Relaxed structures from a DFT study of these cases:
- MoO2Cl2 adsorbed on a full inhibitor layer of chlorotrimethylsilane (bound by SiMe3Cl → SiC3H9* + Cl*; 2.0 per nm²) on bare Mo(110)
- the reaction MoO2Cl2 → MoO2Cl* + Cl* at a full inhibitor layer of chlorotrimethylsilane (bound by SiMe3Cl → SiC3H9* + Cl*; 2.0 per nm²) on bare Mo(110)
- MoO2Cl2 adsorbed on a full inhibitor layer of chlorotrimethylsilane (bound by SiMe3Cl → SiC3H9* + Cl*; 2.0 per nm²), less one molecule per cell, on bare Mo(110)
- the reaction MoO2Cl2 → MoO2Cl* + Cl* at a full inhibitor layer of chlorotrimethylsilane (bound by SiMe3Cl → SiC3H9* + Cl*; 2.0 per nm²), less one molecule per cell, on bare Mo(110)

They can include metastable forms and reference structures, such as a clean host or a free molecule. Learned potentials proposed many of the starting structures, and made any amorphous part.

A slab (C6Cl4H18Mo89O2Si2), relaxed in r2SCAN+rVV10 with the first 44 atoms held:
121
Lattice="12.9631 0 0 -6.1003 11.8623 0 0 0 25" pbc="T T F"
Mo 6.482 0 6
Mo 9.15 0.539 6
Mo 11.819 1.078 6
Mo 1.525 1.618 6
Mo 4.194 2.157 6
Mo 6.863 2.696 6
Mo 9.532 3.235 6
Mo -0.762 3.774 6
Mo 1.906 4.314 6
Mo 4.575 4.853 6
Mo 7.244 5.392 6
Mo -3.05 5.931 6
Mo -0.381 6.47 6
Mo 2.288 7.01 6
Mo 4.957 7.549 6
Mo 7.625 8.088 6
Mo -2.669 8.627 6
Mo 0 9.166 6
Mo 2.669 9.706 6
Mo 5.338 10.245 6
Mo -4.957 10.784 6
Mo -2.288 11.323 6
Mo 0 0 8.223
Mo 2.669 0.539 8.223
Mo 5.338 1.078 8.223
Mo 8.007 1.618 8.223
Mo 10.676 2.157 8.223
Mo 0.381 2.696 8.223
Mo 3.05 3.235 8.223
Mo 5.719 3.774 8.223
Mo 8.388 4.314 8.223
Mo -1.906 4.853 8.223
Mo 0.763 5.392 8.223
Mo 3.431 5.931 8.223
Mo 6.1 6.47 8.223
Mo 8.769 7.01 8.223
Mo -1.525 7.549 8.223
Mo 1.144 8.088 8.223
Mo 3.813 8.627 8.223
Mo 6.482 9.166 8.223
Mo -3.813 9.706 8.223
Mo -1.144 10.245 8.223
Mo 1.525 10.784 8.223
Mo 4.194 11.323 8.223
Mo 1.473 1.631 10.425
Mo 4.18 2.154 10.432
Mo 1.905 4.317 10.441
Mo 0.019 9.165 10.421
Mo 6.488 0.001 10.483
Mo 9.148 0.548 10.47
Mo 11.797 1.07 10.451
Mo 6.852 2.694 10.461
Mo 9.518 3.249 10.456
Mo -0.776 3.774 10.461
Mo 4.588 4.855 10.46
Mo 7.252 5.399 10.48
Mo 9.897 5.922 10.465
Mo -0.391 6.462 10.455
Mo 2.299 7.012 10.45
Mo 4.97 7.547 10.459
Mo 7.642 8.08 10.476
Mo -2.668 8.617 10.469
Mo 2.675 9.719 10.462
Mo 5.355 10.24 10.455
Mo -4.955 10.775 10.451
Mo -2.276 11.313 10.478
Mo 5.686 3.755 12.549
Mo -1.5 7.542 12.545
Mo 1.128 8.076 12.546
Mo 2.652 0.652 12.556
Mo 8.094 1.6 12.592
Mo 10.718 2.139 12.604
Mo 0.421 2.745 12.553
Mo 3.051 3.269 12.601
Mo 0.796 5.411 12.585
Mo 3.393 5.903 12.563
Mo 6.448 9.119 12.584
Mo -1.083 10.269 12.627
Mo 1.474 10.711 12.622
Mo 4.216 11.293 12.599
Mo 8.387 4.259 12.668
Mo -1.88 4.848 12.658
Mo 6.082 6.439 12.706
Mo 8.78 7.034 12.669
Mo 3.787 8.601 12.686
Mo 6.829 11.79 12.719
Mo 5.312 1.091 12.788
Mo -3.82 9.688 12.753
O -4.505 11.29 13.922
O -2.375 9.927 14.265
H 2.755 8.675 14.541
Cl 2.64 11.858 14.543
Cl -0.669 1.672 14.56
H -0.855 4.672 14.554
Mo -2.458 11.838 14.635
H 7.707 3.552 14.715
Si 9.553 5.404 14.722
H 6.139 5.57 14.672
H 8.591 7.814 14.831
Si 5.407 8.15 14.805
Cl 5.64 1.201 15.247
C -1.648 4.97 15.299
C 3.579 8.478 15.286
C 8.402 4.06 15.432
C 5.737 6.351 15.37
C 9.167 7.105 15.464
H -2.877 7.629 15.729
H -1.209 5.824 15.817
H 4.821 5.91 15.768
H 3.206 7.622 15.849
H 7.413 9.385 15.805
H 8.993 3.251 15.863
H 3.558 9.375 15.908
H 5.922 10.303 15.926
H -1.69 4.104 15.963
C 6.343 9.298 15.993
H 7.732 4.473 16.189
H 6.491 6.384 16.159
Cl 2.582 1.076 16.4
H 8.549 6.989 16.359
H 6.206 8.938 17.02

A slab (C6Cl4H18Mo89O2Si2), relaxed in r2SCAN+rVV10 with the first 44 atoms held:
121
Lattice="12.9631 0 0 -6.1003 11.8623 0 0 0 25" pbc="T T F"
Mo 6.482 0 6
Mo 9.15 0.539 6
Mo 11.819 1.078 6
Mo 1.525 1.618 6
Mo 4.194 2.157 6
Mo 6.863 2.696 6
Mo 9.532 3.235 6
Mo -0.762 3.774 6
Mo 1.906 4.314 6
Mo 4.575 4.853 6
Mo 7.244 5.392 6
Mo -3.05 5.931 6
Mo -0.381 6.47 6
Mo 2.288 7.01 6
Mo 4.957 7.549 6
Mo 7.625 8.088 6
Mo -2.669 8.627 6
Mo 0 9.166 6
Mo 2.669 9.706 6
Mo 5.338 10.245 6
Mo -4.957 10.784 6
Mo -2.288 11.323 6
Mo 0 0 8.223
Mo 2.669 0.539 8.223
Mo 5.338 1.078 8.223
Mo 8.007 1.618 8.223
Mo 10.676 2.157 8.223
Mo 0.381 2.696 8.223
Mo 3.05 3.235 8.223
Mo 5.719 3.774 8.223
Mo 8.388 4.314 8.223
Mo -1.906 4.853 8.223
Mo 0.763 5.392 8.223
Mo 3.431 5.931 8.223
Mo 6.1 6.47 8.223
Mo 8.769 7.01 8.223
Mo -1.525 7.549 8.223
Mo 1.144 8.088 8.223
Mo 3.813 8.627 8.223
Mo 6.482 9.166 8.223
Mo -3.813 9.706 8.223
Mo -1.144 10.245 8.223
Mo 1.525 10.784 8.223
Mo 4.194 11.323 8.223
Mo 4.166 2.167 10.443
Mo 6.877 2.728 10.443
Mo 9.521 3.26 10.439
Mo 1.895 4.324 10.433
Mo 0.01 9.147 10.422
Mo 5.342 10.226 10.446
Mo 0.405 11.822 10.424
Mo 9.162 0.556 10.468
Mo 11.816 1.064 10.47
Mo 1.508 1.629 10.454
Mo -0.771 3.774 10.46
Mo 4.577 4.84 10.501
Mo 7.232 5.407 10.479
Mo -3.056 5.942 10.467
Mo -0.393 6.466 10.461
Mo 2.303 7.006 10.451
Mo 4.963 7.541 10.465
Mo 7.629 8.081 10.476
Mo -2.65 8.643 10.497
Mo 2.683 9.704 10.459
Mo -4.964 10.766 10.455
Mo -2.289 11.313 10.463
Mo 5.387 1.093 12.425
Mo 2.652 0.538 12.592
Mo 8.157 1.635 12.644
Mo 10.675 2.196 12.608
Mo 0.437 2.765 12.581
Mo 8.393 4.3 12.601
Mo 0.765 5.427 12.562
Mo 3.398 5.882 12.562
Mo -1.492 7.625 12.576
Mo 1.112 8.086 12.567
Mo 6.442 9.17 12.617
Mo -3.872 9.717 12.609
Mo 1.472 10.718 12.554
Mo 4.166 11.291 12.623
Mo 6.729 11.832 12.635
Mo 2.969 3.227 12.749
Mo 5.787 3.721 12.682
Mo -1.893 4.866 12.676
Mo 6.084 6.442 12.702
Mo 8.777 7.034 12.71
Mo 3.794 8.616 12.681
Mo -1.092 10.296 12.913
O 5.687 2.176 14.154
Cl -0.702 1.662 14.538
H -0.842 4.797 14.519
H 2.71 8.681 14.502
Mo 4.221 0.815 14.568
Cl 2.517 11.842 14.557
H 6.125 5.541 14.656
H 8.714 7.913 14.662
O -1.064 10.967 14.74
Si 9.477 5.34 14.794
Si 5.357 8.105 14.806
Cl -4.088 11.283 14.784
Cl 2.996 2.889 15.243
C -1.652 5.033 15.27
C 3.515 8.429 15.253
C 5.676 6.297 15.354
C 9.136 7.138 15.357
H 4.752 5.831 15.703
H -2.913 7.59 15.746
H 7.486 4.099 15.806
H -1.267 5.909 15.795
H 3.116 7.555 15.772
H 8.988 3.194 15.937
H -1.623 4.159 15.924
H 3.492 9.299 15.913
C 8.554 4.195 15.998
H 7.322 9.168 16.021
H 5.922 10.237 15.963
C 6.236 9.198 16.084
H 6.398 6.313 16.174
H 8.388 7.105 16.153
H 8.69 4.567 17.02
H 5.94 8.864 17.085

A slab (C6Cl4H18Mo89O2Si2), relaxed in r2SCAN+rVV10 with the first 44 atoms held:
121
Lattice="12.9631 0 0 -6.1003 11.8623 0 0 0 25" pbc="T T F"
Mo 6.482 0 6
Mo 9.15 0.539 6
Mo 11.819 1.078 6
Mo 1.525 1.618 6
Mo 4.194 2.157 6
Mo 6.863 2.696 6
Mo 9.532 3.235 6
Mo -0.762 3.774 6
Mo 1.906 4.314 6
Mo 4.575 4.853 6
Mo 7.244 5.392 6
Mo -3.05 5.931 6
Mo -0.381 6.47 6
Mo 2.288 7.01 6
Mo 4.957 7.549 6
Mo 7.625 8.088 6
Mo -2.669 8.627 6
Mo 0 9.166 6
Mo 2.669 9.706 6
Mo 5.338 10.245 6
Mo -4.957 10.784 6
Mo -2.288 11.323 6
Mo 0 0 8.223
Mo 2.669 0.539 8.223
Mo 5.338 1.078 8.223
Mo 8.007 1.618 8.223
Mo 10.676 2.157 8.223
Mo 0.381 2.696 8.223
Mo 3.05 3.235 8.223
Mo 5.719 3.774 8.223
Mo 8.388 4.314 8.223
Mo -1.906 4.853 8.223
Mo 0.763 5.392 8.223
Mo 3.431 5.931 8.223
Mo 6.1 6.47 8.223
Mo 8.769 7.01 8.223
Mo -1.525 7.549 8.223
Mo 1.144 8.088 8.223
Mo 3.813 8.627 8.223
Mo 6.482 9.166 8.223
Mo -3.813 9.706 8.223
Mo -1.144 10.245 8.223
Mo 1.525 10.784 8.223
Mo 4.194 11.323 8.223
Mo 4.199 2.163 10.444
Mo 6.855 2.698 10.447
Mo 1.897 4.327 10.422
Mo -0.392 6.444 10.438
Mo 0.015 9.141 10.414
Mo 6.502 0 10.455
Mo 9.148 0.546 10.465
Mo 11.81 1.059 10.473
Mo 1.494 1.631 10.458
Mo 9.524 3.233 10.458
Mo -0.779 3.763 10.47
Mo 4.575 4.853 10.463
Mo 7.239 5.394 10.466
Mo 9.911 5.926 10.484
Mo 2.295 7.01 10.45
Mo 4.959 7.547 10.462
Mo 7.637 8.074 10.482
Mo -2.669 8.605 10.476
Mo 2.678 9.724 10.461
Mo 5.351 10.233 10.459
Mo -4.951 10.783 10.467
Mo -2.293 11.33 10.468
Mo 5.744 3.779 12.547
Mo 1.123 8.085 12.53
Mo 2.651 0.643 12.562
Mo 8.056 1.613 12.621
Mo 10.71 2.134 12.611
Mo 0.415 2.76 12.557
Mo 3.054 3.256 12.643
Mo 8.41 4.24 12.62
Mo 0.754 5.421 12.567
Mo 3.381 5.887 12.557
Mo 6.432 9.117 12.603
Mo -1.063 10.283 12.573
Mo 1.487 10.726 12.618
Mo 4.216 11.293 12.619
Mo 5.299 1.069 12.698
Mo -1.913 4.889 12.675
Mo 6.071 6.43 12.714
Mo 8.701 6.962 12.695
Mo -1.55 7.61 12.662
Mo 3.778 8.603 12.688
Mo -3.866 9.663 12.724
Mo 6.852 11.732 12.734
O -2.175 9.138 13.958
O -4.374 11.288 13.988
H -0.838 4.841 14.522
H 2.728 8.684 14.533
Mo -2.315 11.207 14.488
Cl 8.705 0.027 14.551
Cl -0.647 1.659 14.555
H 6.119 5.533 14.682
H 8.616 7.816 14.672
Cl 3.782 1.877 14.773
Si 9.463 5.288 14.812
Si 5.358 8.098 14.814
C -1.648 5.058 15.274
C 3.538 8.463 15.287
C 5.646 6.286 15.368
C 9.05 7.062 15.378
H 4.7 5.834 15.672
H -1.295 5.953 15.79
H -3.027 7.553 15.783
H 3.137 7.612 15.84
H 7.384 9.284 15.825
H 8.978 3.109 15.921
H 7.509 4.08 15.898
H -1.586 4.191 15.937
H 3.527 9.355 15.916
H 5.91 10.239 15.934
C 8.59 4.123 16.03
C 6.312 9.227 16.009
H 6.33 6.287 16.221
H 8.285 6.998 16.154
Cl -0.878 11.015 16.31
H 6.159 8.871 17.034
H 8.797 4.464 17.051

A slab (C6Cl2H18Mo88Si2), relaxed in r2SCAN+rVV10 with the first 44 atoms held:
116
Lattice="12.9631 0 0 -6.1003 11.8623 0 0 0 25" pbc="T T F"
Mo 6.482 0 6
Mo 9.15 0.539 6
Mo 11.819 1.078 6
Mo 1.525 1.618 6
Mo 4.194 2.157 6
Mo 6.863 2.696 6
Mo 9.532 3.235 6
Mo -0.762 3.774 6
Mo 1.906 4.314 6
Mo 4.575 4.853 6
Mo 7.244 5.392 6
Mo -3.05 5.931 6
Mo -0.381 6.47 6
Mo 2.288 7.01 6
Mo 4.957 7.549 6
Mo 7.625 8.088 6
Mo -2.669 8.627 6
Mo 0 9.166 6
Mo 2.669 9.706 6
Mo 5.338 10.245 6
Mo -4.957 10.784 6
Mo -2.288 11.323 6
Mo 0 0 8.223
Mo 2.669 0.539 8.223
Mo 5.338 1.078 8.223
Mo 8.007 1.618 8.223
Mo 10.676 2.157 8.223
Mo 0.381 2.696 8.223
Mo 3.05 3.235 8.223
Mo 5.719 3.774 8.223
Mo 8.388 4.314 8.223
Mo -1.906 4.853 8.223
Mo 0.763 5.392 8.223
Mo 3.431 5.931 8.223
Mo 6.1 6.47 8.223
Mo 8.769 7.01 8.223
Mo -1.525 7.549 8.223
Mo 1.144 8.088 8.223
Mo 3.813 8.627 8.223
Mo 6.482 9.166 8.223
Mo -3.813 9.706 8.223
Mo -1.144 10.245 8.223
Mo 1.525 10.784 8.223
Mo 4.194 11.323 8.223
Mo 6.862 2.712 10.447
Mo 1.904 4.307 10.441
Mo 0.002 9.171 10.441
Mo -4.955 10.768 10.448
Mo 6.492 0.001 10.473
Mo 9.152 0.548 10.465
Mo 11.818 1.069 10.466
Mo 1.515 1.615 10.474
Mo 4.196 2.152 10.451
Mo 9.521 3.246 10.451
Mo -0.765 3.765 10.462
Mo 4.586 4.858 10.463
Mo 7.246 5.407 10.474
Mo 9.91 5.93 10.468
Mo -0.39 6.463 10.452
Mo 2.295 7.016 10.451
Mo 4.958 7.55 10.468
Mo 7.623 8.073 10.473
Mo -2.68 8.621 10.464
Mo 2.672 9.714 10.463
Mo 5.35 10.234 10.452
Mo -2.29 11.328 10.451
Mo 2.69 0.543 12.583
Mo 5.316 1.078 12.584
Mo 8.063 1.635 12.624
Mo 10.709 2.173 12.608
Mo 0.452 2.741 12.624
Mo 3.043 3.228 12.597
Mo 5.719 3.748 12.563
Mo 8.399 4.289 12.611
Mo 0.782 5.396 12.572
Mo 3.403 5.885 12.561
Mo -1.495 7.596 12.562
Mo 1.125 8.084 12.572
Mo 6.469 9.189 12.61
Mo -3.812 9.733 12.564
Mo -1.138 10.252 12.597
Mo 1.454 10.74 12.626
Mo 4.158 11.305 12.605
Mo 6.805 11.848 12.628
Mo -1.89 4.852 12.68
Mo 6.092 6.464 12.704
Mo 8.776 7.015 12.705
Mo 3.795 8.628 12.679
H -0.838 4.781 14.528
H 2.746 8.693 14.53
Cl 8.669 0.025 14.562
Cl -0.661 1.599 14.563
H 6.111 5.561 14.648
H 8.765 7.921 14.645
Si 9.477 5.334 14.798
Si 5.395 8.146 14.799
C -1.656 4.996 15.273
C 5.705 6.338 15.35
C 9.166 7.142 15.349
C 3.566 8.487 15.275
H 4.779 5.901 15.729
H -2.872 7.577 15.731
H -1.271 5.854 15.826
H 3.184 7.633 15.837
H 8.932 3.199 15.94
H -1.643 4.106 15.906
H 7.48 4.192 15.894
H 7.394 9.287 15.894
H 3.553 9.383 15.9
H 5.942 10.282 15.939
C 8.559 4.221 16.034
C 6.314 9.259 16.034
H 6.449 6.346 16.15
H 8.418 7.135 16.145
H 8.769 4.571 17.051
H 6.104 8.91 17.051

A slab (C6Cl2H18Mo88Si2), relaxed in r2SCAN+rVV10 with the first 44 atoms held:
116
Lattice="12.9631 0 0 -6.1003 11.8623 0 0 0 25" pbc="T T F"
Mo 6.482 0 6
Mo 9.15 0.539 6
Mo 11.819 1.078 6
Mo 1.525 1.618 6
Mo 4.194 2.157 6
Mo 6.863 2.696 6
Mo 9.532 3.235 6
Mo -0.762 3.774 6
Mo 1.906 4.314 6
Mo 4.575 4.853 6
Mo 7.244 5.392 6
Mo -3.05 5.931 6
Mo -0.381 6.47 6
Mo 2.288 7.01 6
Mo 4.957 7.549 6
Mo 7.625 8.088 6
Mo -2.669 8.627 6
Mo 0 9.166 6
Mo 2.669 9.706 6
Mo 5.338 10.245 6
Mo -4.957 10.784 6
Mo -2.288 11.323 6
Mo 0 0 8.223
Mo 2.669 0.539 8.223
Mo 5.338 1.078 8.223
Mo 8.007 1.618 8.223
Mo 10.676 2.157 8.223
Mo 0.381 2.696 8.223
Mo 3.05 3.235 8.223
Mo 5.719 3.774 8.223
Mo 8.388 4.314 8.223
Mo -1.906 4.853 8.223
Mo 0.763 5.392 8.223
Mo 3.431 5.931 8.223
Mo 6.1 6.47 8.223
Mo 8.769 7.01 8.223
Mo -1.525 7.549 8.223
Mo 1.144 8.088 8.223
Mo 3.813 8.627 8.223
Mo 6.482 9.166 8.223
Mo -3.813 9.706 8.223
Mo -1.144 10.245 8.223
Mo 1.525 10.784 8.223
Mo 4.194 11.323 8.223
Mo 6.862 2.712 10.447
Mo 1.904 4.309 10.44
Mo 0.002 9.172 10.441
Mo -4.956 10.768 10.447
Mo 6.492 0.002 10.473
Mo 9.152 0.548 10.466
Mo 11.818 1.07 10.465
Mo 1.515 1.616 10.473
Mo 4.195 2.153 10.452
Mo 9.52 3.247 10.451
Mo -0.766 3.766 10.462
Mo 4.587 4.858 10.464
Mo 7.247 5.407 10.474
Mo 9.911 5.931 10.469
Mo -0.389 6.464 10.452
Mo 2.295 7.016 10.452
Mo 4.959 7.55 10.468
Mo 7.622 8.073 10.474
Mo -2.68 8.622 10.464
Mo 2.672 9.714 10.462
Mo 5.348 10.234 10.451
Mo -2.29 11.328 10.451
Mo 2.692 0.542 12.584
Mo 5.315 1.075 12.584
Mo 8.065 1.635 12.626
Mo 10.708 2.173 12.606
Mo 0.452 2.74 12.624
Mo 3.043 3.228 12.597
Mo 5.72 3.748 12.564
Mo 8.399 4.292 12.61
Mo 0.781 5.396 12.572
Mo 3.402 5.884 12.562
Mo -1.496 7.596 12.562
Mo 1.125 8.084 12.573
Mo 6.471 9.19 12.61
Mo -3.813 9.732 12.563
Mo -1.137 10.252 12.597
Mo 1.454 10.74 12.624
Mo 4.161 11.308 12.607
Mo 6.806 11.846 12.625
Mo -1.89 4.853 12.679
Mo 6.092 6.464 12.705
Mo 8.777 7.016 12.704
Mo 3.796 8.627 12.679
H -0.84 4.785 14.53
H 2.744 8.693 14.529
Cl 8.668 0.02 14.563
Cl -0.66 1.594 14.563
H 6.094 5.554 14.641
H 8.764 7.923 14.646
Si 9.475 5.337 14.798
Si 5.395 8.145 14.797
C -1.66 4.992 15.275
C 5.706 6.337 15.348
C 9.168 7.145 15.349
C 3.564 8.483 15.273
H 4.784 5.907 15.741
H -2.868 7.581 15.727
H -1.276 5.846 15.836
H 3.181 7.627 15.831
H 8.927 3.202 15.942
H -1.648 4.097 15.9
H 7.475 4.196 15.893
H 7.392 9.283 15.899
H 3.551 9.377 15.901
H 5.941 10.278 15.944
C 8.555 4.225 16.034
C 6.312 9.255 16.036
H 6.463 6.343 16.135
H 8.425 7.139 16.149
H 8.762 4.577 17.051
H 6.101 8.902 17.053

A slab (C6Cl4H18Mo89O2Si2), relaxed in r2SCAN+rVV10 with the first 44 atoms held:
121
Lattice="12.9631 0 0 -6.1003 11.8623 0 0 0 25" pbc="T T F"
Mo 6.482 0 6
Mo 9.15 0.539 6
Mo 11.819 1.078 6
Mo 1.525 1.618 6
Mo 4.194 2.157 6
Mo 6.863 2.696 6
Mo 9.532 3.235 6
Mo -0.762 3.774 6
Mo 1.906 4.314 6
Mo 4.575 4.853 6
Mo 7.244 5.392 6
Mo -3.05 5.931 6
Mo -0.381 6.47 6
Mo 2.288 7.01 6
Mo 4.957 7.549 6
Mo 7.625 8.088 6
Mo -2.669 8.627 6
Mo 0 9.166 6
Mo 2.669 9.706 6
Mo 5.338 10.245 6
Mo -4.957 10.784 6
Mo -2.288 11.323 6
Mo 0 0 8.223
Mo 2.669 0.539 8.223
Mo 5.338 1.078 8.223
Mo 8.007 1.618 8.223
Mo 10.676 2.157 8.223
Mo 0.381 2.696 8.223
Mo 3.05 3.235 8.223
Mo 5.719 3.774 8.223
Mo 8.388 4.314 8.223
Mo -1.906 4.853 8.223
Mo 0.763 5.392 8.223
Mo 3.431 5.931 8.223
Mo 6.1 6.47 8.223
Mo 8.769 7.01 8.223
Mo -1.525 7.549 8.223
Mo 1.144 8.088 8.223
Mo 3.813 8.627 8.223
Mo 6.482 9.166 8.223
Mo -3.813 9.706 8.223
Mo -1.144 10.245 8.223
Mo 1.525 10.784 8.223
Mo 4.194 11.323 8.223
Mo 4.186 2.151 10.447
Mo 6.879 2.728 10.445
Mo 1.883 4.323 10.415
Mo -0.005 9.151 10.434
Mo 0.408 11.853 10.441
Mo 9.164 0.562 10.47
Mo 11.813 1.076 10.46
Mo 1.504 1.608 10.493
Mo 9.525 3.247 10.451
Mo -0.766 3.76 10.468
Mo 4.574 4.874 10.456
Mo 7.234 5.411 10.473
Mo 9.908 5.931 10.464
Mo -0.397 6.467 10.45
Mo 2.294 7.022 10.453
Mo 4.959 7.555 10.461
Mo 7.62 8.075 10.471
Mo -2.672 8.613 10.463
Mo 2.673 9.715 10.464
Mo 5.342 10.244 10.464
Mo -4.96 10.778 10.469
Mo -2.297 11.305 10.475
Mo 5.41 1.045 12.455
Mo 0.796 5.391 12.546
Mo 1.475 10.723 12.539
Mo 10.679 2.176 12.596
Mo 0.449 2.748 12.615
Mo 3.078 3.199 12.631
Mo 8.46 4.35 12.591
Mo 3.406 5.892 12.558
Mo -1.498 7.613 12.559
Mo 1.099 8.08 12.572
Mo 6.392 9.145 12.627
Mo -3.899 9.657 12.585
Mo 4.159 11.319 12.623
Mo 8.039 1.719 12.73
Mo 5.765 3.77 12.691
Mo -1.873 4.874 12.686
Mo 6.084 6.424 12.711
Mo 8.77 7.037 12.72
Mo 3.792 8.62 12.684
Mo -1.187 10.289 12.68
Mo 6.794 11.816 12.698
Mo 2.706 0.549 12.774
O 4.406 0.074 13.983
O 6.268 2.199 13.994
Mo 4.249 2.116 14.541
H -0.837 4.824 14.537
H 2.664 8.648 14.469
Cl 2.539 11.816 14.55
Cl -0.759 1.683 14.554
Cl -4.525 11.104 14.577
H 6.112 5.536 14.662
H 8.685 7.901 14.699
Si 9.47 5.338 14.816
Si 5.315 8.094 14.826
C 3.455 8.384 15.234
C -1.656 5.038 15.284
C 5.654 6.289 15.36
C 9.114 7.129 15.39
H 4.738 5.808 15.707
H 3.056 7.496 15.725
H -1.282 5.91 15.823
H -2.938 7.587 15.779
H 8.96 3.174 15.925
H 7.481 4.127 15.855
H -1.619 4.157 15.928
H 3.406 9.242 15.908
C 8.557 4.185 16.019
H 5.854 10.207 16.042
H 6.375 6.313 16.181
H 8.37 7.08 16.189
H 7.223 9.1 16.162
C 6.136 9.159 16.162
Cl 3.435 3.119 16.426
H 8.731 4.529 17.045
H 5.774 8.815 17.137
